Relaxed structures from a DFT study of interstitial C at the perfect screw dislocation in Si (Fd-3m)

They can include metastable forms and reference structures, such as a clean host or a free molecule. Learned potentials proposed many of the starting structures, and made any amorphous part.

The defect in the dipole's cell (CSi576), relaxed in r2SCAN:
577
Lattice="20.3435 -18.8596 1.9249 19.8426 18.8596 -1.9245 0 0 15.3992" pbc="T T T"
Si 28.893 9.815 -0.981
Si 13.284 8.964 -0.681
Si 26.658 9.077 -0.743
Si 13.28 6.609 -0.617
Si 24.411 13.013 -0.585
Si 17.765 5.878 -0.451
Si 24.438 5.93 -0.524
Si 19.973 9.043 -0.489
Si 15.503 9.773 -0.546
Si 22.194 9.849 -0.535
Si 15.502 12.131 -0.517
Si 22.188 12.208 -0.488
Si 19.983 6.686 -0.442
Si 17.72 12.936 -0.446
Si 22.25 2.771 -0.282
Si 17.796 3.524 -0.307
Si 17.698 15.292 -0.321
Si 19.909 16.108 -0.301
Si 28.684 2.415 -0.054
Si 19.849 18.46 -0.06
Si 15.739 0.365 -0.02
Si 22.304 0.418 -0.034
Si 39.056 0.388 -0.005
Si 13.574 -0.451 0.051
Si 26.694 -0.391 0.104
Si 5.597 0.443 0.071
Si 5.487 2.787 0.349
Si 34.453 3.47 0.309
Si 24.639 -3.516 0.421
Si 13.506 -2.81 0.357
Si 32.197 2.654 0.371
Si 11.32 -3.7 0.636
Si 26.862 -2.726 0.583
Si 28.884 0.241 0.621
Si 7.719 3.508 0.605
Si 11.308 -6.019 0.704
Si 7.711 5.882 0.704
Si 30.013 6.615 0.783
Si 29.143 -9.038 0.929
Si 29.141 -6.674 0.857
Si 30.01 8.989 0.885
Si 9.056 -6.685 1.029
Si 9.926 9.014 0.981
Si 27.75 5.958 1.134
Si 9.926 6.65 1.056
Si 31.358 -5.909 1.202
Si 12.162 9.755 1.202
Si 25.543 9.854 1.227
Si 31.348 -3.536 1.305
Si 25.544 12.218 1.29
Si 6.764 -2.662 1.367
Si 12.207 2.678 1.353
Si 27.474 3.653 1.432
Si 14.411 5.845 1.355
Si 16.633 6.646 1.448
Si 23.32 6.711 1.412
Si 16.626 9.003 1.396
Si 23.316 9.069 1.373
Si 18.846 9.809 1.435
Si 14.379 12.912 1.397
Si 4.545 -3.483 1.489
Si 33.577 -2.804 1.53
Si 14.428 3.487 1.501
Si 21.101 5.906 1.493
Si 18.837 12.165 1.474
Si 21.055 12.972 1.46
Si 10.288 -0.548 1.599
Si 21.128 3.549 1.634
Si 21.027 15.326 1.595
Si 18.917 2.736 1.652
Si 25.366 2.751 1.656
Si 33.462 -0.46 1.801
Si 2.196 0.419 1.893
Si 12.407 0.354 1.885
Si 18.992 0.385 1.92
Si 25.485 0.398 1.92
Si 35.685 0.361 1.891
Si 16.784 -0.433 1.963
Si 23.321 -0.405 1.958
Si 6.678 -0.337 2.018
Si 19.151 -16.119 2.155
Si 21.364 -15.305 2.185
Si 21.269 -3.552 2.224
Si 16.831 -2.787 2.19
Si 35.606 2.709 2.195
Si 21.346 -12.95 2.319
Si 16.874 -12.226 2.348
Si 19.082 -6.706 2.337
Si 14.618 -3.593 2.287
Si 23.478 -2.745 2.282
Si 4.36 3.575 2.275
Si 14.647 -13.028 2.421
Si 23.564 -12.149 2.402
Si 16.869 -9.867 2.406
Si 23.563 -9.792 2.44
Si 19.091 -9.063 2.372
Si 14.627 -5.95 2.41
Si 21.3 -5.904 2.356
Si 25.787 -6.634 2.529
Si 10.155 -2.773 2.503
Si 31.091 3.458 2.477
Si 12.403 -9.107 2.596
Si 25.783 -8.988 2.584
Si 12.41 -6.754 2.614
Si 28.035 -3.507 2.624
Si 28.026 -5.874 2.726
Si 8.818 2.868 2.653
Si 31.131 5.825 2.654
Si 8.712 0.562 2.925
Si 28.89 9.812 2.869
Si 7.934 -5.866 3.02
Si 28.767 0.483 3.028
Si 11.062 5.848 3.05
Si 32.509 -6.756 3.121
Si 7.947 -3.497 3.143
Si 28.857 2.82 3.116
Si 26.656 6.701 3.129
Si 26.657 9.064 3.126
Si 11.066 3.482 3.188
Si 13.287 6.632 3.24
Si 13.279 8.994 3.177
Si 30.245 -2.784 3.259
Si 24.424 5.933 3.34
Si 15.505 9.78 3.305
Si 22.189 9.843 3.312
Si 15.497 12.136 3.333
Si 24.407 13.004 3.253
Si 34.709 -3.591 3.446
Si 17.756 5.87 3.398
Si 19.975 6.68 3.407
Si 19.969 9.036 3.359
Si 22.185 12.2 3.358
Si 17.715 12.943 3.405
Si 36.92 -2.782 3.543
Si 3.394 -2.714 3.47
Si 15.566 2.697 3.484
Si 17.781 3.513 3.54
Si 17.692 15.3 3.532
Si 22.171 2.761 3.621
Si 24.347 3.584 3.559
Si 19.903 16.111 3.553
Si 3.242 -0.374 3.807
Si 26.714 -0.382 3.822
Si 36.87 -0.427 3.763
Si 15.609 0.355 3.838
Si 39.078 0.387 3.816
Si 19.831 18.462 3.812
Si 13.383 -0.46 3.932
Si 20.091 -0.41 3.88
Si 32.489 0.347 3.852
Si 5.409 0.438 3.889
Si 22.277 0.409 3.867
Si 22.492 -16.091 4.083
Si 17.997 -15.346 4.098
Si 17.945 -3.576 4.132
Si 20.155 -2.762 4.119
Si 13.49 -2.805 4.205
Si 5.476 2.796 4.199
Si 34.495 3.484 4.197
Si 17.999 -12.991 4.252
Si 24.687 -12.931 4.329
Si 20.221 -12.184 4.252
Si 20.214 -9.827 4.3
Si 15.747 -9.092 4.347
Si 22.437 -9.025 4.35
Si 15.748 -6.734 4.323
Si 22.429 -6.668 4.306
Si 17.966 -5.931 4.255
Si 24.621 -3.509 4.271
Si 30.404 -0.591 4.25
Si 32.267 2.676 4.314
Si 13.523 -12.258 4.397
Si 24.651 -5.866 4.411
Si 11.258 -3.53 4.449
Si 26.841 -2.704 4.41
Si 26.91 -12.153 4.507
Si 13.527 -9.902 4.475
Si 26.91 -9.798 4.525
Si 11.264 -5.907 4.538
Si 7.66 3.685 4.491
Si 7.672 6.003 4.57
Si 29.148 -6.693 4.713
Si 30.01 6.643 4.652
Si 30.014 9.008 4.737
Si 29.14 -9.05 4.777
Si 9.931 9.022 4.833
Si 9.049 -6.68 4.88
Si 9.924 6.664 4.902
Si 31.402 -6.035 5.035
Si 27.794 5.884 5.014
Si 31.413 -3.718 5.118
Si 27.783 3.508 5.142
Si 12.161 9.77 5.08
Si 25.527 9.874 5.07
Si 25.53 12.229 5.139
Si 6.773 -2.694 5.187
Si 12.221 2.649 5.234
Si 14.413 5.83 5.204
Si 16.628 9 5.245
Si 23.308 9.074 5.226
Si 4.55 -3.498 5.326
Si 21.09 5.91 5.345
Si 16.634 6.64 5.301
Si 23.308 6.718 5.268
Si 18.849 9.808 5.285
Si 18.842 12.166 5.32
Si 14.383 12.911 5.256
Si 21.061 12.976 5.307
Si 33.596 -2.815 5.379
Si 8.694 0.532 5.447
Si 25.554 2.782 5.43
Si 14.443 3.468 5.36
Si 21.038 15.333 5.44
Si 18.88 2.735 5.516
Si 21.076 3.556 5.514
Si 33.669 -0.455 5.68
Si 6.574 -0.37 5.722
Si 25.649 0.438 5.738
Si 35.832 0.361 5.75
Si 16.776 -0.437 5.77
Si 23.436 -0.381 5.805
Si 2.195 0.419 5.789
Si 18.964 0.383 5.753
Si 12.309 0.324 5.88
Si 19.146 -16.122 5.986
Si 21.364 -15.313 6.023
Si 16.822 -2.787 6.032
Si 14.612 -3.597 6.132
Si 21.281 -3.536 6.079
Si 23.495 -2.724 6.14
Si 35.667 2.703 6.053
Si 4.357 3.575 6.125
Si 21.35 -12.958 6.165
Si 16.875 -12.215 6.2
Si 19.093 -9.054 6.224
Si 19.087 -6.698 6.19
Si 21.306 -5.892 6.208
Si 14.652 -13.02 6.287
Si 23.57 -12.157 6.25
Si 16.871 -9.858 6.258
Si 23.563 -9.801 6.289
Si 14.627 -5.951 6.251
Si 12.402 -9.095 6.42
Si 25.79 -9.022 6.428
Si 12.405 -6.736 6.416
Si 25.784 -6.661 6.373
Si 28.008 -3.517 6.445
Si 8.824 2.754 6.359
Si 31.118 3.474 6.371
Si 10.166 -2.882 6.495
Si 31.134 5.846 6.514
Si 28.01 -5.881 6.567
Si 30.386 -0.608 6.724
Si 28.889 9.818 6.718
Si 10.271 -0.577 6.776
Si 7.919 -5.865 6.874
Si 11.044 5.843 6.893
Si 26.646 6.738 6.936
Si 26.653 9.086 6.948
Si 32.506 -6.736 7.021
Si 7.918 -3.498 7.019
Si 30.261 -2.913 6.969
Si 11.032 3.476 7.009
Si 13.287 8.96 7.02
Si 28.919 2.742 7.05
Si 13.282 6.606 7.084
Si 24.408 13.021 7.107
Si 24.436 5.934 7.178
Si 19.972 9.044 7.214
Si 15.505 9.771 7.155
Si 22.193 9.851 7.168
Si 15.505 12.129 7.184
Si 22.187 12.21 7.212
Si 34.711 -3.595 7.301
Si 3.412 -2.712 7.31
Si 24.441 3.58 7.347
Si 17.766 5.878 7.254
Si 19.983 6.687 7.266
Si 17.722 12.935 7.255
Si 36.92 -2.783 7.404
Si 15.585 2.707 7.356
Si 22.232 2.77 7.436
Si 17.793 3.524 7.418
Si 17.701 15.29 7.379
Si 19.912 16.108 7.399
Si 32.42 0.315 7.565
Si 19.853 18.46 7.64
Si 3.37 -0.37 7.664
Si 20.076 -0.403 7.711
Si 36.877 -0.433 7.665
Si 15.742 0.365 7.687
Si 22.277 0.417 7.677
Si 39.066 0.388 7.691
Si 13.576 -0.451 7.754
Si 26.667 -0.374 7.758
Si 5.596 0.444 7.769
Si 22.487 -16.087 7.936
Si 18.036 -15.337 7.948
Si 17.941 -3.565 7.979
Si 20.152 -2.754 7.966
Si 28.792 0.53 8.004
Si 5.484 2.788 8.046
Si 34.537 3.476 8.036
Si 18.011 -12.984 8.097
Si 20.23 -12.178 8.096
Si 20.221 -9.823 8.146
Si 17.963 -5.921 8.105
Si 24.642 -3.507 8.119
Si 13.506 -2.81 8.057
Si 32.322 2.653 8.14
Si 24.69 -12.93 8.187
Si 15.749 -9.082 8.198
Si 22.442 -9.02 8.197
Si 15.744 -6.725 8.174
Si 22.436 -6.664 8.155
Si 13.523 -12.232 8.253
Si 13.521 -9.866 8.324
Si 24.659 -5.865 8.255
Si 11.32 -3.7 8.335
Si 26.864 -2.7 8.272
Si 7.717 3.508 8.303
Si 26.905 -12.131 8.405
Si 26.908 -9.781 8.403
Si 11.307 -6.019 8.402
Si 7.711 5.882 8.403
Si 30.021 6.678 8.506
Si 29.145 -9.041 8.629
Si 29.146 -6.678 8.558
Si 30.025 9.037 8.592
Si 9.055 -6.683 8.725
Si 9.926 9.012 8.681
Si 27.768 6.021 8.836
Si 9.926 6.649 8.756
Si 31.363 -5.915 8.903
Si 27.75 3.701 8.883
Si 12.164 9.751 8.902
Si 25.539 9.878 8.914
Si 31.358 -3.544 9.008
Si 25.541 12.235 8.981
Si 6.764 -2.66 9.064
Si 12.204 2.679 9.056
Si 14.411 5.844 9.057
Si 23.329 6.713 9.118
Si 16.626 9.004 9.098
Si 23.32 9.073 9.074
Si 18.846 9.811 9.138
Si 14.382 12.909 9.097
Si 4.543 -3.477 9.184
Si 33.589 -2.81 9.229
Si 14.423 3.487 9.207
Si 21.112 5.908 9.198
Si 16.633 6.648 9.151
Si 18.838 12.166 9.175
Si 21.055 12.973 9.161
Si 10.288 -0.547 9.296
Si 25.581 2.807 9.267
Si 21.027 15.327 9.297
Si 18.944 2.741 9.373
Si 21.166 3.553 9.367
Si 33.49 -0.468 9.507
Si 2.199 0.419 9.593
Si 12.407 0.355 9.585
Si 19.003 0.391 9.636
Si 25.511 0.448 9.59
Si 35.711 0.359 9.593
Si 16.793 -0.426 9.671
Si 23.347 -0.375 9.652
Si 6.676 -0.336 9.716
Si 19.168 -16.118 9.84
Si 21.376 -15.302 9.876
Si 21.282 -3.536 9.923
Si 16.837 -2.779 9.893
Si 35.694 2.709 9.898
Si 21.35 -12.948 10.015
Si 16.886 -12.215 10.046
Si 19.09 -6.696 10.036
Si 14.624 -3.584 9.988
Si 23.493 -2.719 9.978
Si 4.36 3.576 9.973
Si 14.664 -13.02 10.126
Si 23.568 -12.146 10.099
Si 16.877 -9.857 10.105
Si 23.566 -9.788 10.138
Si 19.098 -9.053 10.071
Si 14.634 -5.938 10.11
Si 21.308 -5.89 10.054
Si 25.792 -6.627 10.226
Si 10.156 -2.769 10.202
Si 31.188 3.493 10.165
Si 12.416 -9.083 10.297
Si 25.786 -8.983 10.283
Si 12.419 -6.735 10.314
Si 28.044 -3.494 10.31
Si 31.167 5.861 10.35
Si 28.029 -5.863 10.419
Si 8.812 2.868 10.352
Si 28.809 0.587 10.526
Si 8.711 0.562 10.624
Si 28.898 9.847 10.571
Si 7.934 -5.858 10.716
Si 28.936 2.905 10.686
Si 32.513 -6.76 10.821
Si 7.947 -3.491 10.84
Si 11.059 5.848 10.75
Si 26.657 6.778 10.803
Si 26.659 9.119 10.81
Si 30.251 -2.761 10.943
Si 11.059 3.482 10.888
Si 13.284 6.633 10.941
Si 13.278 8.994 10.878
Si 24.461 5.946 11.039
Si 15.504 9.781 11.007
Si 22.192 9.844 11.013
Si 15.497 12.137 11.036
Si 24.408 13.004 10.954
Si 34.715 -3.595 11.147
Si 17.76 5.872 11.099
Si 19.979 6.681 11.108
Si 19.971 9.038 11.059
Si 22.187 12.201 11.059
Si 17.715 12.943 11.108
Si 36.926 -2.785 11.244
Si 3.394 -2.715 11.171
Si 15.569 2.7 11.185
Si 17.786 3.516 11.244
Si 24.563 3.595 11.244
Si 17.691 15.299 11.235
Si 22.324 2.784 11.317
Si 19.903 16.111 11.255
Si 3.241 -0.375 11.509
Si 36.881 -0.431 11.468
Si 26.79 -0.323 11.458
Si 15.611 0.359 11.54
Si 32.508 0.355 11.539
Si 39.085 0.387 11.519
Si 19.83 18.461 11.517
Si 13.385 -0.455 11.633
Si 20.134 -0.389 11.588
Si 5.407 0.438 11.589
Si 22.334 0.431 11.578
Si 22.493 -16.091 11.782
Si 18.057 -15.339 11.796
Si 17.962 -3.56 11.832
Si 20.176 -2.743 11.82
Si 18.018 -12.983 11.948
Si 20.234 -12.174 11.95
Si 13.494 -2.798 11.905
Si 30.378 -0.531 11.851
Si 5.471 2.796 11.9
Si 34.585 3.507 11.865
Si 24.687 -12.93 12.028
Si 20.224 -9.817 11.998
Si 15.764 -9.073 12.046
Si 22.446 -9.013 12.048
Si 15.761 -6.717 12.022
Si 22.442 -6.653 12.004
Si 17.98 -5.915 11.954
Si 24.645 -3.481 11.963
Si 32.393 2.698 11.96
Si 13.551 -12.229 12.096
Si 24.664 -5.845 12.107
Si 11.261 -3.518 12.148
Si 26.864 -2.658 12.088
Si 26.91 -12.151 12.206
Si 13.546 -9.876 12.174
Si 26.911 -9.796 12.223
Si 11.27 -5.89 12.238
Si 7.656 3.685 12.192
Si 7.67 6.004 12.269
Si 30.05 6.703 12.342
Si 29.146 -6.687 12.408
Si 30.038 9.051 12.431
Si 29.139 -9.045 12.475
Si 9.929 9.025 12.532
Si 9.054 -6.654 12.581
Si 9.922 6.666 12.601
Si 31.401 -6.028 12.726
Si 28.035 3.677 12.744
Si 27.815 6.005 12.662
Si 31.414 -3.71 12.8
Si 12.158 9.776 12.778
Si 25.532 9.877 12.776
Si 25.532 12.23 12.844
Si 6.774 -2.694 12.888
Si 12.217 2.649 12.932
Si 14.411 5.831 12.903
Si 16.627 9.001 12.945
Si 23.314 9.073 12.924
Si 4.551 -3.499 13.027
Si 21.102 5.911 13.041
Si 16.633 6.642 12.999
Si 23.319 6.716 12.961
Si 18.849 9.809 12.984
Si 18.842 12.166 13.021
Si 14.379 12.914 12.957
Si 21.062 12.975 13.008
Si 33.597 -2.814 13.074
Si 8.693 0.532 13.146
Si 14.437 3.469 13.056
Si 21.038 15.332 13.141
Si 18.917 2.74 13.198
Si 25.791 2.84 13.18
Si 21.13 3.556 13.182
Si 33.667 -0.455 13.375
Si 6.573 -0.37 13.422
Si 18.979 0.389 13.449
Si 35.829 0.364 13.446
Si 25.784 0.48 13.436
Si 16.788 -0.429 13.467
Si 23.53 -0.341 13.509
Si 2.195 0.417 13.493
Si 12.305 0.325 13.579
Si 19.165 -16.122 13.698
Si 21.376 -15.313 13.73
Si 16.831 -2.778 13.73
Si 14.621 -3.585 13.831
Si 21.307 -3.514 13.777
Si 23.528 -2.695 13.837
Si 35.668 2.708 13.757
Si 4.356 3.574 13.831
Si 21.353 -12.957 13.866
Si 16.9 -12.199 13.896
Si 19.107 -9.04 13.923
Si 19.101 -6.683 13.889
Si 21.322 -5.874 13.906
C 29.348 3.095 13.882
Si 31.131 3.487 13.872
Si 14.685 -13 13.977
Si 23.572 -12.155 13.951
Si 16.886 -9.843 13.957
Si 23.565 -9.799 13.988
Si 14.639 -5.937 13.95
Si 12.422 -9.064 14.116
Si 25.792 -9.018 14.126
Si 12.417 -6.713 14.114
Si 25.786 -6.656 14.069
Si 28.008 -3.503 14.134
Si 8.823 2.754 14.058
Si 10.166 -2.881 14.196
Si 31.179 5.848 14.177
Si 28.009 -5.871 14.262
Si 30.376 -0.61 14.395
Si 10.269 -0.576 14.477
Si 7.919 -5.86 14.579
Si 30.265 -2.912 14.649
Si 11.043 5.845 14.591
Si 26.652 6.727 14.63
Si 32.5 -6.728 14.717
Si 7.918 -3.495 14.722
Si 11.03 3.477 14.708
Si 34.704 -3.591 15.002
Si 3.414 -2.716 15.014
Si 15.585 2.707 15.042
Si 24.469 3.574 15.023
Si 36.914 -2.78 15.105
Si 32.399 0.316 15.242
Si 3.372 -0.373 15.367
Si 20.094 -0.399 15.403
Si 36.865 -0.429 15.365
Si 22.487 -16.089 15.646
Si 18.038 -15.337 15.656
Si 17.948 -3.56 15.676
Si 20.16 -2.75 15.662
Si 18.013 -12.984 15.8
Si 20.231 -12.179 15.798
Si 20.221 -9.824 15.847
Si 17.97 -5.915 15.803
Si 24.689 -12.93 15.888
Si 13.549 -12.209 15.937
Si 15.758 -9.072 15.897
Si 22.442 -9.022 15.897
Si 15.751 -6.717 15.873
Si 22.435 -6.666 15.855
Si 13.532 -9.851 16.018
Si 24.658 -5.873 15.955
Si 26.904 -12.131 16.105
Si 26.907 -9.781 16.102
